Relaxed structures from a DFT study of Cl on N's site in free-standing monolayer ZrNCl (β)

They can include metastable forms and reference structures, such as a clean host or a free molecule. Learned potentials proposed many of the starting structures, and made any amorphous part.

A slab (Cl55N53Zr54, charge -1, net moment 1 μB), relaxed in r2SCAN+rVV10:
162
Lattice="16.2167 9.3627 0 -16.2167 9.3627 0 0 0 22" pbc="T T F"
Cl -9.014 5.216 7.822
Cl -5.38 5.188 7.827
Cl 8.98 5.188 7.827
Cl -7.221 8.32 7.824
Cl -3.595 8.309 7.811
Cl 0.008 8.315 7.827
Cl 3.592 8.315 7.827
Cl 7.195 8.31 7.811
Cl 10.821 8.32 7.824
Cl -5.426 11.443 7.813
Cl 9.026 11.444 7.813
Cl -1.796 11.462 7.813
Cl 1.8 11.477 7.825
Cl 5.396 11.463 7.813
Cl -3.603 14.578 7.822
Cl -3.549 2.071 7.861
Cl 0.02 2.071 7.859
Cl 3.58 2.07 7.859
Cl 1.8 5.144 7.896
Cl -1.764 5.159 7.866
Cl 5.364 5.159 7.866
Cl -14.417 8.349 7.856
Cl -10.862 8.353 7.893
Cl 14.463 8.354 7.893
Cl -9.068 11.434 7.861
Cl 0.017 14.622 7.863
Cl 3.583 14.622 7.863
Zr 1.8 1.04 9.541
Zr -7.195 4.157 9.636
Zr -5.392 7.275 9.637
Zr -1.806 7.296 9.645
Zr 5.406 7.296 9.645
Zr 8.992 7.275 9.637
Zr -7.201 10.4 9.643
Zr -3.605 10.403 9.625
Zr 0.002 10.423 9.637
Zr 3.598 10.423 9.637
Zr 7.205 10.403 9.625
Zr 10.801 10.4 9.643
Zr -5.422 13.52 9.636
Zr -1.815 13.522 9.642
Zr 5.414 13.522 9.642
Zr -3.585 4.149 9.671
Zr 7.184 4.149 9.671
Zr 0.014 4.176 9.727
Zr 3.586 4.176 9.727
Zr -12.6 7.289 9.721
Zr -8.992 7.272 9.662
Zr 1.8 7.3 9.667
Zr 12.592 7.272 9.661
Zr -10.805 10.391 9.721
Zr 14.405 10.391 9.721
Zr 1.8 13.548 9.67
Zr -0.017 16.652 9.721
N -5.392 3.119 10.09
N -10.797 6.234 10.109
N -7.188 6.234 10.083
N -3.592 6.225 10.091
N 7.192 6.226 10.091
N 10.787 6.234 10.082
N -0.009 6.27 10.111
N 3.609 6.27 10.111
N -8.989 9.349 10.109
N 12.589 9.349 10.109
N -5.4 9.355 10.073
N -1.796 9.381 10.073
N 1.8 9.384 10.083
N 5.396 9.382 10.073
N 9 9.356 10.073
N -7.225 12.482 10.09
N -3.62 12.479 10.072
N 0 12.508 10.09
N 3.599 12.508 10.09
N 7.22 12.479 10.073
N -1.82 15.596 10.109
N 0.036 0.03 10.221
N -1.761 3.1 10.16
N 1.8 3.065 10.225
N 5.361 3.1 10.159
N -12.652 9.393 10.22
N 1.8 15.651 10.158
N -3.604 4.167 11.835
N 7.204 4.168 11.835
N -8.974 7.267 11.83
N -5.397 7.277 11.804
N -1.817 7.317 11.812
N 1.8 7.338 11.832
N 5.417 7.318 11.812
N 8.997 7.277 11.804
N 12.574 7.267 11.829
N -7.165 10.401 11.81
N -3.606 10.409 11.794
N -0.01 10.42 11.804
N 3.61 10.42 11.804
N 7.206 10.409 11.795
N 10.765 10.401 11.81
N -5.423 13.514 11.803
N -1.822 13.49 11.809
N 1.8 13.538 11.834
N 5.422 13.491 11.81
N 9.022 13.514 11.804
N -0.039 4.241 11.899
N 3.638 4.242 11.899
N -10.731 10.373 11.894
N 14.33 10.372 11.894
N -0.073 16.58 11.892
N 3.672 16.58 11.892
Cl 1.8 1.05 12.128
Zr -5.38 9.354 12.246
Zr -1.81 9.39 12.247
Zr 5.41 9.39 12.247
Zr 8.98 9.354 12.247
Zr -3.626 12.47 12.246
Zr 7.226 12.47 12.247
Zr -1.834 3.132 12.315
Zr -7.18 6.224 12.253
Zr 10.779 6.224 12.253
Zr -3.603 6.253 12.26
Zr -0.025 6.332 12.273
Zr 3.625 6.332 12.273
Zr 7.203 6.253 12.26
Zr -8.916 9.343 12.274
Zr 12.515 9.343 12.275
Zr 1.8 9.406 12.253
Zr -10.783 12.496 12.315
Zr -7.206 12.479 12.259
Zr -0.006 12.484 12.259
Zr 3.606 12.484 12.26
Zr 10.806 12.479 12.259
Zr -1.873 15.535 12.274
Zr 5.473 15.535 12.274
Zr 1.8 15.585 12.313
Zr 1.799 3.471 12.425
Zr -12.332 9.199 12.419
Zr 15.932 9.199 12.419
Cl -5.406 5.202 14.079
Cl -1.831 5.247 14.107
Cl 5.431 5.247 14.106
Cl 9.006 5.202 14.079
Cl -7.163 8.314 14.087
Cl -3.605 8.337 14.077
Cl 7.205 8.337 14.077
Cl 10.763 8.313 14.087
Cl -0.016 8.371 14.087
Cl 3.616 8.371 14.087
Cl -8.959 11.442 14.107
Cl -5.397 11.438 14.074
Cl -1.815 11.442 14.074
Cl 5.415 11.442 14.074
Cl 8.997 11.438 14.075
Cl 12.558 11.442 14.107
Cl 1.8 11.452 14.081
Cl -3.638 14.532 14.089
Cl -0.029 14.524 14.104
Cl 3.628 14.524 14.105
Cl 7.238 14.532 14.089
Cl -0.088 2.126 14.172
Cl 3.687 2.132 14.173
Cl 1.799 5.354 14.189
Cl -10.692 8.252 14.179
Cl 14.291 8.253 14.18
Cl 1.797 17.59 14.177

A slab (Cl55N53Zr54, charge -1, net moment 3 μB), relaxed in r2SCAN+rVV10:
162
Lattice="16.2167 9.3627 0 -16.2167 9.3627 0 0 0 22" pbc="T T F"
Cl -3.558 2.062 7.835
Cl 0.014 2.07 7.833
Cl -9.014 5.213 7.801
Cl -5.381 5.183 7.802
Cl -1.763 5.155 7.845
Cl 5.367 5.155 7.845
Cl -7.217 8.313 7.801
Cl -3.59 8.303 7.791
Cl 0.01 8.316 7.802
Cl 3.594 8.316 7.802
Cl 7.194 8.303 7.791
Cl 10.82 8.313 7.801
Cl -14.415 8.354 7.836
Cl -12.627 11.433 7.832
Cl -9.054 11.424 7.835
Cl -5.418 11.437 7.789
Cl 9.022 11.437 7.789
Cl -1.794 11.459 7.788
Cl 1.802 11.484 7.798
Cl 5.398 11.459 7.788
Cl -7.232 14.546 7.802
Cl -3.599 14.576 7.801
Cl 0.019 14.624 7.838
Cl 3.585 14.624 7.838
Cl 1.802 5.156 7.875
Cl -10.862 8.352 7.868
Cl 14.466 8.352 7.868
Zr 1.802 1.065 9.513
Zr -3.589 4.143 9.645
Zr -8.992 7.269 9.639
Zr -5.388 7.266 9.613
Zr -1.795 7.286 9.622
Zr 1.802 7.304 9.639
Zr 5.399 7.286 9.622
Zr 8.991 7.266 9.613
Zr -7.195 10.393 9.617
Zr -3.599 10.398 9.601
Zr 0.002 10.423 9.608
Zr 3.602 10.424 9.608
Zr 7.203 10.398 9.602
Zr 10.799 10.393 9.617
Zr -9.024 13.506 9.645
Zr -5.417 13.515 9.613
Zr -1.811 13.522 9.619
Zr 5.415 13.522 9.619
Zr 9.021 13.515 9.613
Zr 1.802 13.552 9.642
Zr -3.621 16.632 9.639
Zr 0.011 4.17 9.711
Zr 3.593 4.17 9.711
Zr -12.599 7.295 9.696
Zr -10.804 10.386 9.695
Zr 14.408 10.386 9.695
Zr -0.014 16.658 9.696
N -5.393 9.347 10.05
N 8.997 9.347 10.05
N -3.615 12.474 10.049
N 7.219 12.474 10.049
N -1.781 3.086 10.131
N -10.801 6.234 10.086
N -7.186 6.231 10.059
N -3.585 6.223 10.07
N 7.188 6.223 10.07
N 10.789 6.231 10.059
N 0.007 6.264 10.086
N 3.597 6.264 10.086
N -8.986 9.347 10.085
N 12.59 9.347 10.085
N -1.793 9.37 10.051
N 1.802 9.399 10.052
N 5.397 9.37 10.051
N -10.831 12.449 10.131
N -7.218 12.473 10.066
N 0.005 12.508 10.064
N 3.599 12.509 10.064
N 10.822 12.473 10.066
N -1.812 15.597 10.086
N 1.802 15.653 10.133
N 0.051 0.036 10.203
N 1.802 3.092 10.186
N -12.664 9.399 10.203
N -3.612 4.155 11.81
N -8.965 7.259 11.807
N -5.386 7.273 11.781
N -1.809 7.306 11.785
N 5.413 7.306 11.785
N 8.99 7.273 11.781
N 12.569 7.259 11.807
N 1.802 7.374 11.806
N -7.166 10.395 11.785
N -3.599 10.398 11.771
N -0.007 10.425 11.776
N 3.611 10.425 11.776
N 7.203 10.398 11.771
N 10.769 10.395 11.785
N -9 13.518 11.81
N -5.413 13.506 11.78
N -1.819 13.497 11.786
N 1.802 13.533 11.808
N 5.423 13.497 11.786
N 9.017 13.506 11.78
N -0.098 4.222 11.878
N 3.702 4.222 11.878
N -10.725 10.368 11.867
N 14.328 10.367 11.867
N -0.06 16.593 11.868
N 3.663 16.592 11.868
Cl 1.802 1.105 12.099
Zr -7.173 6.218 12.23
Zr -3.593 6.244 12.239
Zr 7.196 6.244 12.239
Zr 0.008 6.312 12.247
Zr 3.595 6.312 12.247
Zr -5.376 9.349 12.224
Zr 8.98 9.349 12.224
Zr -1.8 9.378 12.223
Zr 1.802 9.416 12.234
Zr 5.404 9.379 12.223
Zr -7.195 12.474 12.238
Zr -3.618 12.464 12.222
Zr -0.008 12.486 12.235
Zr 3.612 12.486 12.235
Zr 7.221 12.464 12.222
Zr 10.799 12.474 12.238
Zr -1.868 15.542 12.25
Zr -5.44 15.58 12.23
Zr -1.844 3.125 12.305
Zr -8.916 9.333 12.252
Zr 12.519 9.333 12.252
Zr -10.769 12.488 12.305
Zr 5.471 15.542 12.25
Zr 1.802 15.58 12.288
Zr 1.802 3.569 12.431
Zr -12.338 9.209 12.395
Zr 15.942 9.209 12.395
Cl -3.6 8.332 14.049
Cl 7.204 8.332 14.049
Cl -5.389 11.432 14.05
Cl -1.811 11.44 14.049
Cl 5.414 11.44 14.049
Cl 8.993 11.432 14.05
Cl -5.41 5.196 14.057
Cl -1.842 5.248 14.093
Cl 5.446 5.248 14.093
Cl -7.159 8.306 14.063
Cl 10.763 8.306 14.063
Cl -0.016 8.371 14.06
Cl 3.62 8.371 14.06
Cl -8.943 11.431 14.085
Cl 12.547 11.431 14.085
Cl 1.802 11.458 14.056
Cl -3.633 14.529 14.062
Cl -0.024 14.529 14.079
Cl 3.627 14.529 14.079
Cl 7.237 14.529 14.062
Cl -7.203 14.558 14.057
Cl 1.802 17.61 14.132
Cl -0.106 2.124 14.159
Cl 1.802 5.391 14.212
Cl -10.693 8.249 14.154
Cl -12.508 11.489 14.159
Cl -1.921 17.612 14.154

A slab (Cl55N53Zr54, charge -1, net moment 1 μB), relaxed in HSE06:
162
Lattice="16.2183 9.3637 0 -16.2183 9.3637 0 0 0 22" pbc="T T F"
Cl -9.014 5.215 7.834
Cl -5.38 5.185 7.838
Cl 8.983 5.185 7.839
Cl -7.221 8.319 7.836
Cl -3.595 8.308 7.822
Cl 0.01 8.314 7.839
Cl 3.594 8.314 7.839
Cl 7.198 8.307 7.822
Cl 10.824 8.318 7.835
Cl -5.425 11.442 7.823
Cl 9.029 11.441 7.823
Cl -1.794 11.463 7.824
Cl 1.802 11.478 7.837
Cl 5.398 11.463 7.824
Cl -3.6 14.578 7.834
Cl -3.545 2.069 7.875
Cl 0.032 2.062 7.882
Cl 3.572 2.063 7.884
Cl 1.802 5.137 7.917
Cl -1.761 5.153 7.881
Cl 5.365 5.152 7.882
Cl -14.417 8.357 7.879
Cl -10.868 8.356 7.912
Cl 14.473 8.355 7.911
Cl -9.069 11.432 7.876
Cl 0.021 14.625 7.878
Cl 3.583 14.625 7.878
Zr 1.802 1.041 9.569
Zr -7.194 4.155 9.645
Zr -5.391 7.273 9.646
Zr 8.995 7.272 9.645
Zr -3.604 10.402 9.634
Zr 0.004 10.421 9.646
Zr 3.6 10.421 9.646
Zr 7.207 10.402 9.634
Zr -5.421 13.518 9.645
Zr -3.583 4.147 9.681
Zr 0.018 4.176 9.746
Zr 3.587 4.176 9.746
Zr -12.599 7.288 9.736
Zr -8.992 7.271 9.673
Zr -1.805 7.295 9.655
Zr 1.802 7.296 9.68
Zr 5.409 7.295 9.655
Zr 12.595 7.271 9.672
Zr -10.805 10.39 9.738
Zr -7.2 10.399 9.652
Zr 10.804 10.398 9.652
Zr 14.408 10.39 9.736
Zr -9.031 13.511 9.682
Zr -1.813 13.521 9.652
Zr 1.802 13.548 9.681
Zr 5.416 13.52 9.651
Zr -0.015 16.652 9.737
N -5.391 3.117 10.091
N -10.794 6.23 10.112
N -7.187 6.231 10.084
N -3.592 6.223 10.092
N 7.196 6.223 10.093
N 10.791 6.231 10.084
N -0.01 6.273 10.114
N 3.614 6.274 10.115
N -8.986 9.347 10.113
N 12.59 9.347 10.112
N -5.398 9.353 10.074
N -1.795 9.382 10.074
N 1.802 9.385 10.084
N 5.399 9.382 10.074
N 9.002 9.353 10.073
N -7.223 12.481 10.092
N -3.618 12.479 10.074
N 0.003 12.507 10.092
N 3.601 12.507 10.092
N 7.222 12.478 10.074
N -1.82 15.594 10.112
N 0.038 0.028 10.236
N -1.76 3.096 10.165
N 1.803 3.061 10.238
N 5.363 3.096 10.166
N -12.654 9.393 10.236
N 1.802 15.652 10.165
N -3.607 4.167 11.829
N 7.211 4.167 11.829
N -8.971 7.263 11.824
N -5.396 7.276 11.796
N -1.816 7.318 11.805
N 1.802 7.345 11.827
N 5.42 7.318 11.805
N 9 7.275 11.796
N 12.575 7.263 11.823
N -7.163 10.399 11.803
N -3.605 10.408 11.786
N -0.009 10.42 11.796
N 3.613 10.42 11.796
N 7.209 10.408 11.786
N 10.767 10.399 11.802
N -5.42 13.513 11.796
N -1.822 13.49 11.803
N 1.802 13.534 11.828
N 5.426 13.49 11.803
N 9.024 13.513 11.795
N -0.046 4.24 11.899
N 3.65 4.24 11.899
N -10.727 10.368 11.894
N 14.33 10.367 11.893
N -0.072 16.579 11.89
N 3.676 16.578 11.89
Cl 1.803 1.055 12.163
Zr -7.177 6.222 12.239
Zr -3.601 6.252 12.246
Zr 7.205 6.252 12.246
Zr -5.378 9.353 12.231
Zr -1.809 9.389 12.232
Zr 1.802 9.407 12.239
Zr 5.412 9.389 12.232
Zr 8.982 9.352 12.231
Zr -7.204 12.478 12.245
Zr -3.625 12.468 12.232
Zr -0.006 12.483 12.245
Zr 3.61 12.482 12.245
Zr 7.229 12.468 12.231
Zr 10.808 12.478 12.244
Zr -5.437 15.586 12.239
Zr -1.836 3.132 12.305
Zr -0.021 6.331 12.258
Zr 3.625 6.331 12.258
Zr -8.914 9.34 12.261
Zr 12.517 9.34 12.26
Zr -10.778 12.496 12.306
Zr -1.872 15.534 12.261
Zr 5.476 15.534 12.261
Zr 1.802 15.581 12.303
Zr 1.803 3.487 12.414
Zr -12.328 9.195 12.407
Zr 15.932 9.197 12.406
Cl -5.409 5.202 14.062
Cl 9.013 5.202 14.062
Cl -1.838 5.25 14.092
Cl 5.442 5.251 14.092
Cl -7.163 8.313 14.07
Cl -3.606 8.338 14.06
Cl 7.21 8.337 14.06
Cl 10.767 8.312 14.07
Cl -0.016 8.369 14.069
Cl 3.621 8.369 14.069
Cl -8.951 11.443 14.093
Cl -5.394 11.438 14.057
Cl -1.814 11.439 14.057
Cl 1.802 11.449 14.065
Cl 5.418 11.439 14.057
Cl 8.998 11.437 14.057
Cl 12.555 11.442 14.092
Cl -3.636 14.531 14.072
Cl -0.026 14.518 14.089
Cl 3.63 14.518 14.089
Cl 7.239 14.53 14.072
Cl -0.099 2.14 14.165
Cl 3.7 2.145 14.164
Cl 1.803 5.359 14.178
Cl -10.691 8.249 14.166
Cl -1.924 17.613 14.164
Cl 1.805 17.578 14.165

A slab (Cl55N53Zr54, charge -2), relaxed in r2SCAN+rVV10:
162
Lattice="16.2167 9.3627 0 -16.2167 9.3627 0 0 0 22" pbc="T T F"
Cl -9.01 5.216 7.819
Cl -5.377 5.189 7.821
Cl 8.985 5.189 7.822
Cl -7.218 8.321 7.819
Cl -3.592 8.311 7.806
Cl 0.011 8.318 7.819
Cl 3.596 8.317 7.819
Cl 7.199 8.31 7.807
Cl 10.825 8.321 7.82
Cl -5.422 11.444 7.807
Cl 9.029 11.444 7.807
Cl -1.793 11.463 7.806
Cl 1.804 11.477 7.821
Cl 5.4 11.462 7.806
Cl -3.6 14.579 7.82
Cl -3.545 2.072 7.859
Cl 0.025 2.069 7.86
Cl 3.582 2.069 7.86
Cl 1.804 5.146 7.892
Cl -1.762 5.161 7.859
Cl 5.369 5.161 7.86
Cl -14.414 8.353 7.86
Cl -10.859 8.354 7.892
Cl 14.466 8.354 7.892
Cl -9.064 11.435 7.86
Cl 0.02 14.622 7.859
Cl 3.587 14.621 7.859
Zr 1.804 1.043 9.558
Zr -7.19 4.157 9.644
Zr -5.391 7.274 9.644
Zr 8.997 7.274 9.645
Zr -3.602 10.406 9.633
Zr 0.004 10.422 9.644
Zr 3.603 10.422 9.644
Zr 7.209 10.406 9.633
Zr -5.42 13.52 9.645
Zr -3.581 4.152 9.679
Zr 0.014 4.178 9.733
Zr 3.593 4.177 9.734
Zr 7.187 4.151 9.679
Zr -12.593 7.288 9.732
Zr -8.991 7.275 9.672
Zr -1.801 7.296 9.651
Zr 1.804 7.304 9.671
Zr 5.408 7.295 9.651
Zr 12.598 7.275 9.672
Zr -10.804 10.389 9.733
Zr -7.196 10.401 9.651
Zr 10.803 10.401 9.651
Zr 14.411 10.389 9.733
Zr -1.809 13.52 9.651
Zr 5.417 13.52 9.651
Zr 1.804 13.551 9.678
Zr -0.016 16.65 9.733
N -5.385 3.119 10.091
N -10.787 6.228 10.11
N -7.186 6.233 10.083
N -3.589 6.231 10.091
N 7.196 6.23 10.091
N 10.793 6.233 10.084
N -0.001 6.272 10.11
N 3.608 6.271 10.111
N -8.983 9.354 10.111
N -5.393 9.354 10.074
N -1.796 9.38 10.073
N 1.804 9.388 10.083
N 5.403 9.38 10.074
N 9 9.354 10.074
N 12.59 9.355 10.112
N -7.225 12.482 10.091
N -3.618 12.482 10.074
N 0.007 12.504 10.09
N 3.6 12.505 10.09
N 7.224 12.482 10.074
N -1.822 15.591 10.111
N 0.044 0.027 10.224
N -1.76 3.101 10.159
N 1.804 3.075 10.224
N 5.367 3.1 10.16
N -12.654 9.39 10.223
N 1.804 15.653 10.158
N -7.194 4.154 11.811
N -3.602 4.164 11.842
N 7.209 4.163 11.843
N -8.967 7.261 11.837
N -5.389 7.28 11.811
N -1.819 7.322 11.817
N 1.804 7.331 11.837
N 5.426 7.322 11.818
N 8.996 7.28 11.811
N 12.574 7.261 11.838
N -7.165 10.403 11.817
N -3.602 10.405 11.801
N -0.002 10.421 11.81
N 3.609 10.421 11.81
N 7.209 10.405 11.801
N 10.771 10.404 11.817
N -5.415 13.516 11.811
N -1.823 13.492 11.817
N 1.804 13.526 11.841
N 5.43 13.492 11.817
N -0.026 4.253 11.903
N 3.633 4.252 11.904
N -10.719 10.386 11.904
N 14.327 10.388 11.903
N -0.059 16.578 11.903
N 3.667 16.578 11.902
Cl 1.805 1.044 12.15
Zr -5.379 9.356 12.248
Zr -1.805 9.392 12.247
Zr 5.412 9.392 12.248
Zr 8.986 9.356 12.248
Zr -3.623 12.468 12.248
Zr 7.23 12.469 12.247
Zr -1.823 3.138 12.315
Zr 5.43 3.137 12.316
Zr -7.173 6.226 12.254
Zr 10.78 6.226 12.255
Zr -3.599 6.251 12.26
Zr -0.024 6.337 12.273
Zr 3.631 6.336 12.274
Zr 7.206 6.251 12.261
Zr -8.916 9.341 12.274
Zr 12.523 9.342 12.274
Zr 1.804 9.403 12.254
Zr -7.202 12.48 12.261
Zr -0.005 12.485 12.26
Zr 3.613 12.486 12.26
Zr 10.809 12.481 12.26
Zr -1.866 15.539 12.274
Zr 5.474 15.539 12.273
Zr 1.804 15.579 12.314
Zr 1.803 3.458 12.419
Zr -12.322 9.197 12.418
Zr 15.93 9.198 12.415
Cl -5.403 5.203 14.093
Cl 9.01 5.203 14.093
Cl -1.828 5.252 14.119
Cl 5.435 5.252 14.12
Cl -7.16 8.314 14.101
Cl -3.602 8.338 14.088
Cl 7.209 8.338 14.089
Cl 10.767 8.315 14.101
Cl -0.012 8.37 14.1
Cl 3.619 8.371 14.1
Cl -8.953 11.446 14.119
Cl -5.393 11.439 14.089
Cl -1.812 11.44 14.088
Cl 1.803 11.448 14.093
Cl 5.419 11.44 14.088
Cl 9 11.439 14.089
Cl 12.56 11.446 14.119
Cl -3.633 14.532 14.101
Cl -0.025 14.519 14.119
Cl 3.633 14.519 14.119
Cl 7.241 14.532 14.1
Cl -0.088 2.137 14.192
Cl 3.697 2.136 14.194
Cl 1.804 5.349 14.193
Cl -10.686 8.253 14.193
Cl 14.296 8.255 14.193
Cl 1.805 17.584 14.191

A slab (Cl55N53Zr54, charge -2, net moment 2 μB), relaxed in r2SCAN+rVV10:
162
Lattice="16.2167 9.3627 0 -16.2167 9.3627 0 0 0 22" pbc="T T F"
Cl -3.56 2.061 7.829
Cl 0.018 2.067 7.834
Cl -9.014 5.214 7.793
Cl -5.382 5.184 7.796
Cl -1.764 5.156 7.841
Cl 5.367 5.155 7.842
Cl -7.216 8.313 7.796
Cl -3.593 8.306 7.783
Cl 0.01 8.319 7.797
Cl 3.593 8.319 7.797
Cl 7.196 8.305 7.783
Cl 10.819 8.313 7.795
Cl -14.415 8.351 7.834
Cl -12.631 11.429 7.834
Cl -9.053 11.424 7.829
Cl -5.419 11.438 7.784
Cl 9.021 11.438 7.783
Cl -1.795 11.462 7.782
Cl 1.802 11.488 7.791
Cl 5.398 11.462 7.782
Cl -7.231 14.546 7.796
Cl -3.6 14.576 7.793
Cl 0.018 14.624 7.834
Cl 3.586 14.624 7.834
Cl 1.802 5.155 7.878
Cl -10.861 8.351 7.866
Cl 14.464 8.351 7.866
Zr 1.802 1.058 9.529
Zr -7.197 4.154 9.619
Zr -8.991 7.267 9.646
Zr -5.386 7.268 9.62
Zr -1.801 7.291 9.63
Zr 5.404 7.29 9.63
Zr 8.989 7.267 9.62
Zr -7.196 10.395 9.624
Zr -3.6 10.398 9.608
Zr 0.004 10.426 9.615
Zr 3.599 10.426 9.615
Zr 7.203 10.398 9.608
Zr 10.799 10.395 9.624
Zr -5.417 13.516 9.619
Zr -1.814 13.523 9.625
Zr 5.418 13.523 9.625
Zr 1.802 13.551 9.649
Zr -3.623 16.63 9.646
Zr -3.587 4.142 9.652
Zr 0.018 4.175 9.724
Zr 3.585 4.175 9.725
Zr -12.599 7.293 9.704
Zr 1.802 7.299 9.651
Zr -10.801 10.389 9.703
Zr 14.404 10.389 9.703
Zr -9.027 13.504 9.652
Zr -0.014 16.656 9.704
N -5.397 9.35 10.049
N 9 9.349 10.049
N -3.617 12.471 10.048
N 7.22 12.471 10.049
N -1.776 3.091 10.131
N -7.181 6.233 10.059
N -3.587 6.219 10.07
N 7.19 6.219 10.07
N 10.784 6.233 10.058
N -0.006 6.275 10.084
N 3.61 6.274 10.084
N -8.982 9.342 10.085
N 12.585 9.342 10.084
N -1.791 9.377 10.051
N 1.802 9.397 10.052
N 5.394 9.377 10.051
N -10.837 12.453 10.131
N -7.216 12.476 10.065
N 0.001 12.512 10.064
N 3.603 12.512 10.064
N 10.819 12.476 10.065
N -1.811 15.597 10.086
N 1.802 15.648 10.132
N 5.415 15.597 10.086
N 0.042 0.037 10.203
N 1.802 3.075 10.19
N -12.655 9.399 10.203
N -3.615 4.163 11.817
N -8.963 7.263 11.813
N -5.391 7.271 11.788
N -1.807 7.309 11.793
N 5.41 7.308 11.793
N 8.994 7.271 11.787
N 12.565 7.263 11.813
N 1.801 7.388 11.814
N -7.16 10.394 11.791
N -3.601 10.404 11.777
N -0.012 10.426 11.782
N 3.616 10.426 11.782
N 7.204 10.404 11.777
N 10.763 10.395 11.791
N -8.999 13.525 11.816
N -5.418 13.504 11.786
N -1.817 13.494 11.792
N 1.802 13.538 11.814
N 5.42 13.494 11.793
N 9.021 13.505 11.786
N -0.106 4.217 11.889
N 3.71 4.217 11.889
N -10.725 10.364 11.874
N 14.328 10.365 11.873
N -0.066 16.582 11.874
N 3.67 16.583 11.874
Cl 1.801 1.103 12.121
Zr -7.174 6.217 12.23
Zr -3.592 6.249 12.239
Zr 7.195 6.248 12.239
Zr 0.015 6.309 12.243
Zr 3.588 6.309 12.243
Zr -5.375 9.349 12.223
Zr 8.978 9.349 12.223
Zr -1.804 9.379 12.224
Zr 1.802 9.424 12.234
Zr 5.407 9.379 12.224
Zr -7.198 12.474 12.237
Zr -3.619 12.467 12.222
Zr -0.007 12.487 12.235
Zr 3.61 12.487 12.235
Zr 7.222 12.467 12.222
Zr 10.801 12.474 12.237
Zr -1.871 15.541 12.249
Zr 5.475 15.541 12.249
Zr -5.439 15.579 12.229
Zr -1.849 3.123 12.305
Zr -8.914 9.334 12.251
Zr 12.517 9.334 12.25
Zr -10.765 12.485 12.305
Zr 1.802 15.585 12.288
Zr 1.802 3.571 12.42
Zr -12.341 9.208 12.391
Zr 15.944 9.207 12.391
Cl -5.414 5.197 14.068
Cl -1.849 5.25 14.105
Cl 5.452 5.25 14.105
Cl -7.159 8.308 14.074
Cl -3.604 8.336 14.063
Cl 7.208 8.336 14.063
Cl 10.762 8.308 14.073
Cl -0.018 8.376 14.07
Cl 3.622 8.376 14.07
Cl -8.939 11.43 14.098
Cl -5.389 11.434 14.061
Cl -1.813 11.443 14.061
Cl 5.416 11.442 14.061
Cl 8.992 11.434 14.061
Cl 12.542 11.429 14.097
Cl 1.802 11.462 14.071
Cl -3.634 14.53 14.074
Cl -0.026 14.527 14.09
Cl 3.629 14.527 14.09
Cl 7.237 14.529 14.075
Cl -7.2 14.56 14.068
Cl -0.116 2.117 14.175
Cl 1.803 5.393 14.218
Cl -10.695 8.248 14.162
Cl -12.499 11.483 14.175
Cl -1.92 17.611 14.161
Cl 1.799 17.601 14.153
